Relaxed crystal structures

Pd2SnBi (Pmmn), relaxed in r2SCAN:
{"group": "Pmmn", "origin": 2, "cell": {"a": 4.168, "b": 5.649, "c": 7.249}, "sites": [["Pd", "4e", 0.25, 0.5029, 0.2348], ["Sn", "2a", 0.25, 0.25, 0.9175], ["Bi", "2b", 0.25, 0.75, 0.5841]]}

TmIn2Sn (P4/mmm), relaxed in r2SCAN:
{"group": "P4/mmm", "cell": {"a": 4.508, "c": 4.808}, "sites": [["Tm", "1a", 0, 0, 0], ["In", "2e", 0, 0.5, 0.5], ["Sn", "1c", 0.5, 0.5, 0]]}

Ca2InSn (Amm2), relaxed in r2SCAN:
{"group": "Amm2", "cell": {"a": 4.532, "b": 4.667, "c": 11.632}, "sites": [["Ca", "2a", 0, 0, 0], ["Ca", "2b", 0.5, 0, 0.2752], ["In", "2a", 0, 0, 0.7163], ["Sn", "2b", 0.5, 0, 0.5579]]}
